Relaxed structures from a DFT study of N on O's site next to a vacancy of O in ZrO2 (P21/c)

They can include metastable forms and reference structures, such as a clean host or a free molecule. Learned potentials proposed many of the starting structures, and made any amorphous part.

A periodic cell (NO94Zr48, charge +1), relaxed in HSE06:
143
Lattice="-4.2653 -10.3944 -5.2491 4.2653 -10.3944 5.2491 -11.1837 5.1972 5.2491" pbc="T T T"
Zr -3.357 -10.187 -3.72
O -4.944 -9.063 -2.739
O -4.495 -11.718 -2.514
O -4.482 -6.534 -2.497
O -2.556 -14.64 -1.905
O -7.782 -9.494 -1.82
O -2.609 -9.508 -1.847
O -2.621 -4.313 -1.832
Zr -6.078 -10.594 -1.522
Zr -6.057 -5.416 -1.516
Zr -3.795 -13.192 -1.122
Zr -9.04 -7.965 -1.074
Zr -3.828 -8.031 -1.099
O -2.105 -17.281 -0.792
O -7.262 -12.105 -0.776
O -2.092 -12.078 -0.795
O -7.303 -6.87 -0.781
O -2.119 -6.921 -0.787
O -0.23 -19.541 -0.114
O -5.355 -14.318 -0.144
O -0.227 -14.341 -0.106
O -10.56 -9.192 -0.074
O -5.397 -9.123 -0.116
O -0.221 -9.13 -0.134
O -0.267 -3.967 -0.141
O -5.381 -3.929 -0.112
O -10.482 -3.843 -0.146
N -10.401 -6.489 -0.012
O -4.916 -11.649 0.108
O -4.941 -6.466 0.12
O -3.018 -13.891 0.744
O -8.238 -8.675 0.799
O -3.038 -8.71 0.769
O -13.351 -3.482 0.807
O -8.179 -3.509 0.781
O -3.047 -3.501 0.791
Zr -1.334 -17.984 1.102
Zr -6.472 -12.762 1.073
Zr -1.334 -12.761 1.102
Zr -6.519 -7.572 1.097
Zr -1.336 -7.576 1.095
Zr -11.63 -2.377 1.085
Zr -6.489 -2.373 1.12
Zr -1.369 -2.363 1.115
Zr -11.585 -7.643 1.231
Zr -4.196 -15.377 1.481
Zr 0.878 -15.379 1.535
Zr -9.377 -10.206 1.53
Zr -4.244 -10.165 1.526
Zr 0.905 -10.172 1.521
Zr -9.448 -5.001 1.468
Zr -4.258 -4.981 1.529
Zr 0.928 -4.97 1.51
Zr -4.259 0.241 1.549
O -2.514 -16.478 1.822
O -7.675 -11.299 1.827
O -12.847 -6.119 1.794
O -7.736 -6.101 1.827
O -2.561 -0.891 1.841
O -2.548 -11.303 1.855
O -2.559 -6.121 1.851
O -7.714 -0.9 1.866
O -5.784 -14.248 2.48
O -0.676 -14.245 2.514
O -5.82 -9.059 2.505
O -0.661 -9.045 2.503
O -10.981 -3.883 2.471
O -5.82 -3.862 2.514
O -0.646 -3.857 2.477
O -5.844 1.357 2.529
O -10.927 -9.091 2.557
O -5.302 -16.892 2.66
O -5.347 -11.724 2.735
O -5.391 -6.522 2.743
O -0.19 -6.506 2.721
O -10.518 -1.347 2.736
O -10.517 -11.752 2.756
O -0.205 -11.713 2.757
O -10.504 -6.547 2.772
O -5.379 -1.331 2.767
O -3.474 -14.668 3.384
O -8.62 -9.514 3.427
O -3.464 -9.453 3.39
O 1.668 -9.489 3.412
O -8.657 -4.3 3.389
O -3.477 -4.281 3.397
O -8.62 1.022 3.381
O -8.662 -14.827 3.522
Zr -6.788 -15.665 3.64
Zr -12.072 -10.627 3.733
Zr -6.914 -10.61 3.723
Zr -1.768 -10.593 3.727
Zr -12.081 -5.406 3.717
Zr -6.956 -5.404 3.712
Zr -1.777 -5.405 3.708
Zr -12.129 -0.278 3.701
Zr -6.941 -0.216 3.739
Zr -4.69 -8.003 4.148
Zr 0.46 -8.003 4.147
Zr -9.834 -2.824 4.136
Zr -10.041 2.283 4.106
Zr -9.828 -13.231 4.169
Zr -4.633 -13.168 4.152
Zr 0.449 -13.212 4.156
Zr -9.824 -8.034 4.181
Zr -4.701 -2.834 4.163
O -8.115 -12.129 4.433
O 2.176 -12.105 4.462
O -2.976 -12.049 4.495
O -8.134 -6.898 4.468
O -3.025 -6.819 4.526
O -8.149 -1.676 4.474
O -6.258 -9.107 5.129
O -1.113 -9.113 5.136
O -6.265 -3.938 5.134
O -0.65 -6.456 5.33
O -10.948 -11.678 5.371
O -0.649 -11.65 5.387
O -5.795 -11.62 5.362
O -10.95 -6.462 5.38
O -5.804 -6.457 5.387
O -10.96 -1.263 5.362
O -5.791 -1.302 5.384
O -10.93 3.903 5.351
O -9.064 1.797 5.891
O -3.903 -8.727 5.993
O 1.217 -8.687 6.036
O -9.074 -3.495 6.033
O -9.084 -8.697 6.05
O -3.896 -3.572 6.072
Zr -7.386 -7.575 6.333
Zr -2.219 -7.574 6.345
Zr -7.364 -2.393 6.35
Zr -5.119 -10.16 6.761
Zr -5.127 -5.022 6.805
O -8.592 -11.302 7.072
O -8.569 -6.082 7.082
O -8.557 -0.87 7.067
O -3.509 -6.27 7.3
O -6.749 -9.101 7.747
O -6.665 -3.891 7.757
O -6.263 -6.579 8.006
Zr -7.83 -5.411 8.975

A periodic cell (NO94Zr48, net moment 1 μB), relaxed in HSE06:
143
Lattice="-4.2653 -10.3944 -5.2491 4.2653 -10.3944 5.2491 -11.1837 5.1972 5.2491" pbc="T T T"
Zr -3.359 -10.179 -3.725
O -4.94 -9.059 -2.743
O -4.488 -11.723 -2.508
O -4.479 -6.53 -2.5
O -2.585 -14.67 -1.865
O -7.772 -9.503 -1.825
O -2.609 -9.504 -1.839
O -2.612 -4.302 -1.832
Zr -6.073 -10.601 -1.524
Zr -6.054 -5.418 -1.522
Zr -3.803 -13.2 -1.11
Zr -9.022 -7.965 -1.071
Zr -3.816 -8.023 -1.1
O -2.102 -17.288 -0.793
O -7.257 -12.107 -0.778
O -2.096 -12.087 -0.794
O -7.269 -6.89 -0.791
O -2.108 -6.906 -0.791
O -0.231 -19.529 -0.118
O -5.367 -14.324 -0.13
O -0.229 -14.33 -0.113
O -10.547 -9.18 -0.095
O -5.384 -9.127 -0.12
O -0.224 -9.129 -0.131
O -10.517 -3.854 -0.139
O -5.38 -3.932 -0.117
O -0.243 -3.941 -0.129
N -10.255 -6.465 0.035
O -4.92 -11.655 0.117
O -4.928 -6.463 0.121
O -3.035 -13.885 0.768
O -8.214 -8.688 0.796
O -3.041 -8.701 0.777
O -13.357 -3.473 0.808
O -8.19 -3.508 0.776
O -3.047 -3.499 0.79
Zr -1.336 -17.975 1.1
Zr -6.483 -12.771 1.09
Zr -1.338 -12.767 1.101
Zr -6.508 -7.574 1.096
Zr -1.336 -7.574 1.093
Zr -11.632 -2.374 1.093
Zr -6.497 -2.379 1.108
Zr -1.352 -2.371 1.107
Zr -11.607 -7.603 1.153
Zr -4.226 -15.376 1.502
Zr 0.891 -15.372 1.531
Zr -9.39 -10.189 1.528
Zr -4.247 -10.169 1.523
Zr 0.903 -10.173 1.524
Zr -9.444 -5.01 1.471
Zr -4.256 -4.98 1.528
Zr 0.916 -4.968 1.514
Zr -4.253 0.234 1.547
O -2.525 -16.477 1.823
O -7.686 -11.3 1.834
O -2.545 -11.295 1.845
O -12.846 -6.1 1.807
O -7.712 -6.097 1.828
O -2.552 -6.109 1.842
O -2.553 -0.896 1.839
O -7.706 -0.904 1.853
O -5.813 -14.265 2.497
O -0.672 -14.249 2.509
O -10.948 -9.077 2.531
O -5.819 -9.061 2.502
O -0.666 -9.053 2.501
O -10.981 -3.873 2.483
O -5.82 -3.864 2.509
O -0.66 -3.86 2.492
O -5.835 1.347 2.518
O -5.323 -16.91 2.678
O -5.355 -11.73 2.739
O -5.377 -6.527 2.745
O -0.204 -6.522 2.732
O -10.512 -1.339 2.742
O -10.515 -11.742 2.751
O -0.211 -11.72 2.754
O -10.51 -6.536 2.77
O -5.371 -1.336 2.759
O -3.481 -14.68 3.394
O -8.629 -9.505 3.421
O -3.476 -9.471 3.397
O 1.663 -9.494 3.413
O -8.65 -4.302 3.408
O -3.483 -4.292 3.404
O -8.61 0.974 3.393
O -8.666 -14.77 3.485
Zr -6.843 -15.749 3.702
Zr -12.077 -10.617 3.726
Zr -6.924 -10.611 3.723
Zr -1.776 -10.603 3.727
Zr -12.08 -5.411 3.717
Zr -6.953 -5.409 3.715
Zr -1.778 -5.412 3.713
Zr -12.099 -0.24 3.714
Zr -6.93 -0.222 3.733
Zr -4.693 -8.007 4.148
Zr 0.46 -8.009 4.148
Zr -9.834 -2.827 4.137
Zr -9.921 2.336 4.137
Zr -9.832 -13.223 4.161
Zr -4.665 -13.192 4.152
Zr 0.452 -13.21 4.157
Zr -9.835 -8.023 4.163
Zr -4.698 -2.831 4.161
O -8.127 -12.106 4.448
O -2.983 -12.07 4.477
O 2.165 -12.096 4.464
O -8.134 -6.901 4.465
O -3.009 -6.852 4.497
O -8.143 -1.687 4.468
O -6.262 -9.113 5.126
O -1.112 -9.121 5.131
O -6.264 -3.938 5.133
O -0.653 -6.458 5.343
O -10.953 -11.662 5.372
O -0.656 -11.655 5.382
O -5.798 -11.628 5.365
O -10.954 -6.461 5.379
O -5.805 -6.461 5.383
O -10.957 -1.259 5.365
O -5.794 -1.292 5.38
O -10.948 3.924 5.365
O -9.083 -8.692 6.045
O -3.913 -8.719 6.005
O 1.217 -8.687 6.038
O -9.081 -3.493 6.037
O -9.081 1.737 5.969
O -3.911 -3.545 6.059
Zr -7.378 -7.575 6.344
Zr -2.221 -7.576 6.346
Zr -7.37 -2.387 6.35
Zr -5.125 -10.163 6.768
Zr -5.132 -5.005 6.802
O -8.58 -11.285 7.079
O -8.573 -6.088 7.085
O -8.567 -0.884 7.077
O -3.485 -6.211 7.215
O -6.716 -9.076 7.748
O -6.691 -3.876 7.753
O -6.254 -6.548 8.008
Zr -7.822 -5.414 8.977

A periodic cell (NO94Zr48, charge -1), relaxed in HSE06:
143
Lattice="-4.2653 -10.3944 -5.2491 4.2653 -10.3944 5.2491 -11.1837 5.1972 5.2491" pbc="T T T"
Zr -3.366 -10.179 -3.722
O -4.938 -9.057 -2.746
O -4.487 -11.726 -2.5
O -4.475 -6.532 -2.505
O -2.606 -14.691 -1.833
O -7.769 -9.505 -1.826
O -2.602 -9.487 -1.842
O -2.615 -4.301 -1.827
Zr -6.07 -10.603 -1.525
Zr -6.047 -5.42 -1.527
Zr -3.812 -13.207 -1.095
Zr -8.998 -7.951 -1.068
Zr -3.808 -8.017 -1.098
O -2.094 -17.298 -0.798
O -7.249 -12.104 -0.786
O -2.11 -12.084 -0.78
O -12.464 -6.885 -0.802
O -7.225 -6.916 -0.805
O -2.1 -6.899 -0.793
O -0.229 -19.523 -0.121
O -5.383 -14.329 -0.106
O -0.234 -14.323 -0.121
O -10.535 -9.148 -0.115
O -5.37 -9.133 -0.12
O -0.221 -9.126 -0.145
O -5.382 -3.936 -0.119
O -0.253 -3.93 -0.116
O -4.924 -11.66 0.126
O -4.908 -6.461 0.123
N -10.099 -6.395 0.076
O -3.05 -13.884 0.787
O -8.196 -8.686 0.801
O -3.04 -8.695 0.786
O -13.337 -3.506 0.782
O -8.216 -3.495 0.775
O -3.055 -3.49 0.798
Zr -1.339 -17.969 1.095
Zr -6.492 -12.772 1.106
Zr -1.344 -12.77 1.103
Zr -6.487 -7.576 1.099
Zr -1.334 -7.571 1.092
Zr -11.61 -7.534 1.064
Zr -11.645 -2.375 1.108
Zr -6.508 -2.378 1.094
Zr -1.346 -2.377 1.103
Zr -4.249 -15.376 1.528
Zr 0.895 -15.367 1.527
Zr -9.403 -10.165 1.523
Zr -4.25 -10.176 1.528
Zr 0.899 -10.171 1.521
Zr -9.406 -5.008 1.482
Zr -4.254 -4.979 1.53
Zr 0.908 -4.967 1.52
Zr -4.253 0.232 1.545
O -2.531 -16.476 1.818
O -7.697 -11.292 1.833
O -2.547 -11.294 1.843
O -7.647 -6.081 1.83
O -2.536 -6.088 1.829
O -7.703 -0.905 1.843
O -2.548 -0.891 1.834
O -12.864 -6.103 1.85
O -10.967 -3.87 2.44
O -5.824 -14.252 2.547
O -0.672 -14.252 2.505
O -10.962 -9.058 2.505
O -5.819 -9.058 2.505
O -0.668 -9.058 2.493
O -5.818 -3.861 2.508
O -0.672 -3.86 2.511
O -5.838 1.343 2.51
O -5.342 -16.927 2.686
O -10.511 -11.732 2.745
O -5.368 -11.72 2.74
O -0.212 -6.534 2.741
O -10.517 -1.336 2.75
O -0.216 -11.726 2.751
O -10.522 -6.533 2.77
O -5.342 -6.533 2.751
O -5.37 -1.333 2.75
O -8.643 -14.691 3.42
O -3.477 -14.698 3.402
O -8.64 -9.503 3.419
O -3.488 -9.495 3.41
O 1.655 -9.503 3.416
O -8.632 -4.302 3.448
O -3.489 -4.304 3.419
O -8.646 0.889 3.404
Zr -6.894 -15.832 3.736
Zr -12.078 -10.608 3.718
Zr -6.936 -10.624 3.722
Zr -1.785 -10.617 3.733
Zr -12.083 -5.423 3.713
Zr -6.936 -5.415 3.723
Zr -1.779 -5.418 3.72
Zr -12.085 -0.214 3.727
Zr -6.93 -0.215 3.727
Zr -9.837 -13.223 4.145
Zr -4.7 -13.231 4.146
Zr -9.846 -8.017 4.145
Zr 0.46 -8.013 4.146
Zr -9.825 -2.827 4.135
Zr 0.451 -13.208 4.158
Zr -4.694 -8.018 4.15
Zr -4.695 -2.82 4.155
Zr -9.843 2.375 4.155
O -2.98 -6.907 4.447
O -8.135 -12.1 4.459
O -2.979 -12.078 4.478
O 2.159 -12.098 4.459
O -8.131 -6.91 4.454
O -8.133 -1.699 4.466
O -6.264 -9.144 5.128
O -1.11 -9.129 5.127
O -6.257 -3.935 5.135
O -0.648 -6.458 5.349
O -10.953 -11.653 5.371
O -5.808 -11.685 5.37
O -0.649 -11.659 5.381
O -10.961 -6.46 5.378
O -5.805 -6.469 5.373
O -10.953 -1.257 5.368
O -5.801 -1.27 5.373
O -10.971 3.935 5.374
O -9.09 -8.686 6.043
O -3.933 -8.703 6.032
O 1.216 -8.685 6.04
O -9.091 -3.482 6.05
O -3.929 -3.496 6.043
O -9.088 1.686 6.019
Zr -7.377 -7.577 6.347
Zr -2.224 -7.576 6.337
Zr -7.373 -2.379 6.352
Zr -5.137 -10.181 6.774
Zr -5.122 -4.984 6.789
O -8.578 -11.273 7.083
O -8.583 -6.092 7.08
O -3.43 -6.107 7.065
O -8.574 -0.894 7.086
O -6.711 -9.065 7.748
O -6.712 -3.865 7.755
O -6.264 -6.533 7.991
Zr -7.82 -5.418 8.972

A periodic cell (NO94Zr48, charge +1), relaxed in DD-r2SCAN (20.6% exact exchange):
143
Lattice="-4.2734 -10.3983 -5.2344 4.2734 -10.3983 5.2344 -11.1317 5.1992 5.2344" pbc="T T T"
Zr -3.364 -10.197 -3.709
O -4.949 -9.067 -2.725
O -4.486 -11.726 -2.511
O -4.473 -6.54 -2.496
O -2.572 -14.668 -1.88
O -7.784 -9.524 -1.793
O -2.626 -9.536 -1.821
O -2.639 -4.34 -1.806
Zr -6.066 -10.595 -1.516
Zr -6.045 -5.415 -1.512
Zr -3.79 -13.192 -1.117
Zr -9.018 -7.966 -1.072
Zr -3.823 -8.03 -1.096
O -2.086 -17.313 -0.81
O -7.228 -12.134 -0.792
O -2.072 -12.108 -0.811
O -7.268 -6.899 -0.798
O -2.097 -6.95 -0.808
O -0.239 -19.551 -0.107
O -0.235 -14.35 -0.098
O -5.348 -14.327 -0.138
O -10.537 -9.199 -0.068
O -5.391 -9.13 -0.11
O -0.229 -9.136 -0.127
O -0.272 -3.967 -0.134
O -5.374 -3.935 -0.105
O -10.461 -3.849 -0.139
N -10.368 -6.495 -0.013
O -4.895 -11.653 0.102
O -4.919 -6.469 0.114
O -3.026 -13.873 0.765
O -8.23 -8.655 0.82
O -3.044 -8.691 0.785
O -13.328 -3.462 0.827
O -8.171 -3.49 0.799
O -3.053 -3.481 0.807
Zr -1.326 -17.998 1.1
Zr -6.449 -12.773 1.072
Zr -1.325 -12.773 1.1
Zr -6.496 -7.583 1.095
Zr -1.327 -7.586 1.091
Zr -11.592 -2.384 1.083
Zr -6.466 -2.381 1.117
Zr -1.361 -2.37 1.113
Zr -11.549 -7.65 1.23
Zr -4.181 -15.389 1.478
Zr 0.879 -15.392 1.531
Zr -9.347 -10.216 1.526
Zr -4.228 -10.175 1.52
Zr 0.906 -10.182 1.517
Zr -9.417 -5.009 1.466
Zr -4.243 -4.99 1.524
Zr 0.931 -4.979 1.506
Zr -4.243 0.233 1.544
O -2.482 -16.461 1.797
O -7.63 -11.281 1.802
O -2.517 -11.285 1.829
O -12.795 -6.107 1.779
O -7.691 -6.081 1.803
O -2.529 -6.102 1.824
O -7.67 -0.883 1.844
O -2.53 -0.869 1.816
O -5.766 -14.252 2.478
O -0.672 -14.25 2.514
O -5.802 -9.062 2.504
O -0.657 -9.047 2.501
O -10.948 -3.883 2.471
O -5.802 -3.864 2.514
O -0.642 -3.858 2.475
O -5.823 1.358 2.526
O -5.274 -16.902 2.65
O -10.893 -9.093 2.558
O -10.469 -11.76 2.743
O -5.315 -11.732 2.722
O -0.188 -11.722 2.743
O -5.358 -6.528 2.73
O -0.172 -6.512 2.709
O -10.469 -1.348 2.724
O -10.457 -6.55 2.76
O -5.346 -1.335 2.754
O -3.469 -14.699 3.396
O -8.601 -9.545 3.441
O -3.457 -9.479 3.396
O 1.657 -9.519 3.424
O -8.636 -4.325 3.402
O -3.469 -4.305 3.404
O -8.589 1.011 3.384
O -8.644 -14.86 3.538
Zr -6.763 -15.671 3.637
Zr -12.022 -10.628 3.724
Zr -6.88 -10.611 3.713
Zr -1.749 -10.594 3.716
Zr -12.032 -5.405 3.709
Zr -6.922 -5.403 3.703
Zr -1.756 -5.403 3.697
Zr -12.079 -0.272 3.692
Zr -6.905 -0.213 3.729
Zr -4.609 -13.171 4.14
Zr 0.461 -13.213 4.145
Zr -4.664 -8.003 4.136
Zr 0.473 -8.003 4.135
Zr -9.792 -2.82 4.125
Zr -9.997 2.291 4.097
Zr -9.786 -13.232 4.159
Zr -9.783 -8.032 4.169
Zr -4.672 -2.832 4.151
O -8.057 -12.161 4.399
O 2.204 -12.136 4.428
O -8.077 -6.927 4.435
O -8.095 -1.697 4.444
O -2.934 -12.079 4.463
O -2.985 -6.841 4.496
O -6.23 -9.115 5.121
O -1.097 -9.12 5.126
O -6.235 -3.943 5.127
O -5.752 -11.625 5.341
O -0.622 -6.458 5.311
O -10.901 -1.261 5.341
O -10.875 3.907 5.333
O -10.889 -11.682 5.351
O -0.62 -11.654 5.367
O -10.892 -6.464 5.359
O -5.761 -6.459 5.367
O -5.747 -1.302 5.365
O -9.026 1.807 5.887
O -3.882 -8.716 5.989
O 1.219 -8.668 6.04
O -9.043 -3.472 6.038
O -9.055 -8.676 6.056
O -3.875 -3.558 6.076
Zr -7.342 -7.584 6.316
Zr -2.187 -7.583 6.327
Zr -7.318 -2.4 6.334
Zr -5.081 -10.17 6.742
Zr -5.092 -5.031 6.787
O -8.522 -11.281 7.031
O -8.501 -6.06 7.041
O -8.488 -0.85 7.03
O -3.466 -6.263 7.268
O -6.706 -9.103 7.732
O -6.624 -3.891 7.743
O -6.213 -6.584 7.978
Zr -7.774 -5.409 8.951

A periodic cell (NO94Zr48, net moment 1 μB), relaxed in DD-r2SCAN (20.6% exact exchange):
143
Lattice="-4.2734 -10.3983 -5.2344 4.2734 -10.3983 5.2344 -11.1317 5.1992 5.2344" pbc="T T T"
Zr -3.367 -10.189 -3.712
O -4.946 -9.062 -2.728
O -4.479 -11.731 -2.505
O -4.469 -6.537 -2.499
O -2.602 -14.7 -1.839
O -7.775 -9.532 -1.798
O -2.627 -9.532 -1.813
O -2.629 -4.329 -1.805
Zr -6.06 -10.602 -1.518
Zr -6.042 -5.416 -1.517
Zr -3.798 -13.201 -1.105
Zr -9 -7.966 -1.07
Zr -3.811 -8.021 -1.097
O -2.083 -17.32 -0.81
O -7.223 -12.136 -0.796
O -2.078 -12.117 -0.809
O -7.235 -6.919 -0.809
O -2.087 -6.933 -0.811
O -0.24 -19.539 -0.111
O -5.36 -14.333 -0.124
O -0.237 -14.34 -0.105
O -10.524 -9.187 -0.089
O -5.377 -9.134 -0.112
O -0.232 -9.135 -0.123
O -10.497 -3.861 -0.133
O -5.374 -3.937 -0.11
O -0.249 -3.943 -0.122
N -10.221 -6.469 0.033
O -4.9 -11.659 0.112
O -4.907 -6.465 0.115
O -3.043 -13.867 0.789
O -8.204 -8.671 0.816
O -3.047 -8.681 0.795
O -13.333 -3.454 0.827
O -8.181 -3.489 0.794
O -3.054 -3.478 0.808
Zr -1.329 -17.989 1.098
Zr -6.46 -12.783 1.088
Zr -1.33 -12.778 1.099
Zr -6.485 -7.584 1.094
Zr -1.327 -7.584 1.09
Zr -11.595 -2.381 1.091
Zr -6.474 -2.387 1.105
Zr -1.344 -2.378 1.104
Zr -11.57 -7.61 1.152
Zr -4.211 -15.388 1.499
Zr 0.892 -15.385 1.528
Zr -9.36 -10.199 1.524
Zr -4.231 -10.179 1.519
Zr 0.904 -10.183 1.52
Zr -9.414 -5.018 1.469
Zr -4.24 -4.989 1.523
Zr 0.917 -4.977 1.51
Zr -4.237 0.226 1.541
O -2.494 -16.461 1.798
O -7.641 -11.283 1.809
O -2.515 -11.277 1.819
O -12.792 -6.085 1.79
O -7.667 -6.078 1.804
O -2.521 -6.088 1.815
O -7.662 -0.885 1.83
O -2.522 -0.873 1.813
O -5.795 -14.27 2.496
O -0.669 -14.254 2.509
O -10.914 -9.079 2.531
O -5.802 -9.064 2.502
O -0.662 -9.056 2.5
O -10.948 -3.873 2.484
O -5.803 -3.865 2.508
O -0.657 -3.86 2.491
O -5.816 1.348 2.515
O -5.294 -16.921 2.666
O -10.467 -11.749 2.738
O -5.323 -11.738 2.726
O -0.193 -11.728 2.74
O -5.344 -6.533 2.731
O -0.186 -6.528 2.719
O -10.464 -1.341 2.729
O -5.338 -1.341 2.745
O -10.464 -6.541 2.758
O -3.477 -14.711 3.405
O -8.61 -9.534 3.433
O -3.47 -9.499 3.407
O 1.653 -9.523 3.425
O -8.63 -4.328 3.42
O -3.477 -4.317 3.413
O -8.584 0.955 3.4
O -8.647 -14.799 3.496
Zr -6.817 -15.755 3.695
Zr -12.027 -10.618 3.717
Zr -6.89 -10.612 3.714
Zr -1.757 -10.604 3.717
Zr -12.032 -5.41 3.709
Zr -6.919 -5.408 3.706
Zr -1.757 -5.41 3.702
Zr -12.049 -0.234 3.704
Zr -6.894 -0.219 3.723
Zr -9.791 -13.223 4.15
Zr -4.64 -13.195 4.14
Zr 0.464 -13.211 4.145
Zr -4.667 -8.008 4.136
Zr 0.473 -8.008 4.135
Zr -9.793 -2.823 4.126
Zr -4.67 -2.829 4.149
Zr -9.873 2.345 4.129
Zr -9.793 -8.022 4.152
O -8.071 -12.136 4.416
O -2.941 -12.1 4.444
O 2.192 -12.126 4.431
O -8.077 -6.929 4.433
O -8.088 -1.709 4.438
O -2.968 -6.879 4.463
O -6.233 -9.121 5.119
O -1.096 -9.128 5.122
O -6.235 -3.942 5.125
O -5.755 -11.634 5.344
O -0.624 -6.46 5.322
O -10.898 -1.258 5.343
O -10.892 3.928 5.346
O -10.895 -11.666 5.352
O -0.627 -11.659 5.361
O -10.896 -6.462 5.359
O -5.762 -6.463 5.362
O -5.75 -1.293 5.36
O -3.894 -8.704 6.005
O 1.219 -8.668 6.042
O -9.05 -3.471 6.041
O -9.045 1.752 5.97
O -9.053 -8.671 6.051
O -3.892 -3.528 6.061
Zr -7.333 -7.585 6.328
Zr -2.189 -7.586 6.327
Zr -7.325 -2.393 6.334
Zr -5.087 -10.174 6.749
Zr -5.096 -5.012 6.783
O -8.511 -11.265 7.039
O -8.505 -6.068 7.045
O -8.499 -0.863 7.039
O -3.437 -6.195 7.175
O -6.673 -9.078 7.734
O -6.651 -3.876 7.739
O -6.202 -6.553 7.979
Zr -7.765 -5.412 8.953

A periodic cell (NO94Zr48, charge -1), relaxed in DD-r2SCAN (20.6% exact exchange):
143
Lattice="-4.2734 -10.3983 -5.2344 4.2734 -10.3983 5.2344 -11.1317 5.1992 5.2344" pbc="T T T"
Zr -3.373 -10.189 -3.712
O -4.942 -9.06 -2.732
O -4.476 -11.734 -2.499
O -4.464 -6.538 -2.505
O -2.623 -14.722 -1.808
O -7.772 -9.536 -1.8
O -2.62 -9.517 -1.816
O -2.632 -4.331 -1.801
Zr -6.057 -10.603 -1.52
Zr -6.034 -5.417 -1.523
Zr -3.806 -13.208 -1.093
Zr -8.975 -7.952 -1.068
Zr -3.803 -8.016 -1.096
O -2.073 -17.331 -0.818
O -7.213 -12.136 -0.806
O -2.089 -12.114 -0.798
O -12.414 -6.915 -0.823
O -7.189 -6.944 -0.825
O -2.078 -6.929 -0.814
O -0.237 -19.535 -0.115
O -5.375 -14.337 -0.101
O -0.241 -14.332 -0.115
O -10.512 -9.155 -0.11
O -5.363 -9.14 -0.113
O -0.229 -9.133 -0.139
O -5.374 -3.941 -0.113
O -0.26 -3.937 -0.11
O -4.902 -11.663 0.119
O -4.886 -6.463 0.115
N -10.065 -6.397 0.072
O -3.055 -13.866 0.805
O -8.185 -8.667 0.82
O -3.046 -8.675 0.805
O -13.316 -3.483 0.802
O -8.205 -3.473 0.794
O -3.061 -3.467 0.816
Zr -1.329 -17.983 1.091
Zr -6.468 -12.783 1.103
Zr -1.334 -12.781 1.099
Zr -6.463 -7.585 1.096
Zr -1.324 -7.581 1.088
Zr -11.573 -7.544 1.062
Zr -11.605 -2.383 1.103
Zr -6.483 -2.385 1.091
Zr -1.336 -2.385 1.1
Zr -4.231 -15.387 1.522
Zr 0.898 -15.38 1.521
Zr -9.372 -10.176 1.517
Zr -4.233 -10.186 1.523
Zr 0.901 -10.182 1.515
Zr -9.373 -5.015 1.479
Zr -4.237 -4.987 1.525
Zr 0.91 -4.975 1.514
Zr -4.237 0.225 1.539
O -2.498 -16.459 1.791
O -7.649 -11.271 1.806
O -2.514 -11.275 1.817
O -12.806 -6.086 1.826
O -7.6 -6.06 1.803
O -2.503 -6.066 1.801
O -7.655 -0.88 1.815
O -2.515 -0.867 1.807
O -10.934 -3.872 2.44
O -5.804 -14.256 2.544
O -0.667 -14.257 2.503
O -10.928 -9.061 2.503
O -5.8 -9.061 2.504
O -0.664 -9.061 2.492
O -5.799 -3.861 2.507
O -0.667 -3.86 2.51
O -5.818 1.345 2.507
O -5.308 -16.937 2.672
O -10.463 -11.74 2.73
O -5.335 -11.728 2.726
O -0.197 -11.734 2.736
O -5.308 -6.539 2.736
O -0.193 -6.54 2.725
O -10.469 -1.341 2.734
O -5.336 -1.337 2.735
O -10.474 -6.539 2.756
O -8.624 -14.724 3.432
O -3.469 -14.728 3.412
O -8.621 -9.534 3.431
O -3.483 -9.526 3.422
O 1.646 -9.534 3.427
O -3.483 -4.332 3.43
O -8.627 0.862 3.416
O -8.614 -4.331 3.461
Zr -6.859 -15.834 3.726
Zr -12.027 -10.608 3.706
Zr -6.9 -10.622 3.712
Zr -1.763 -10.618 3.721
Zr -12.033 -5.421 3.702
Zr -6.9 -5.413 3.712
Zr -1.758 -5.416 3.709
Zr -12.034 -0.211 3.715
Zr -6.895 -0.211 3.716
Zr -9.795 -13.224 4.133
Zr -4.674 -13.232 4.135
Zr 0.465 -13.21 4.145
Zr -9.803 -8.016 4.133
Zr -4.666 -8.016 4.138
Zr 0.473 -8.012 4.133
Zr -9.784 -2.824 4.123
Zr -4.667 -2.817 4.142
Zr -9.802 2.379 4.143
O -8.075 -12.132 4.423
O -2.934 -12.109 4.445
O 2.189 -12.13 4.424
O -8.072 -6.94 4.419
O -2.935 -6.936 4.412
O -8.075 -1.726 4.431
O -6.234 -9.149 5.12
O -1.093 -9.136 5.118
O -6.227 -3.94 5.126
O -10.893 -11.657 5.348
O -5.763 -11.684 5.348
O -0.617 -6.459 5.326
O -10.893 -1.257 5.345
O -0.618 -11.662 5.358
O -10.901 -6.461 5.356
O -5.761 -6.469 5.351
O -5.756 -1.27 5.351
O -10.912 3.937 5.352
O -9.059 -8.664 6.048
O -3.916 -8.682 6.036
O 1.218 -8.664 6.043
O -3.913 -3.473 6.048
O -9.057 1.71 6.023
O -9.06 -3.459 6.054
Zr -7.33 -7.586 6.328
Zr -2.191 -7.585 6.319
Zr -7.326 -2.387 6.333
Zr -5.098 -10.191 6.754
Zr -5.082 -4.992 6.769
O -8.507 -11.253 7.038
O -8.513 -6.07 7.037
O -3.373 -6.082 7.021
O -8.504 -0.871 7.044
O -6.67 -9.067 7.733
O -6.671 -3.865 7.739
O -6.208 -6.539 7.962
Zr -7.762 -5.416 8.947
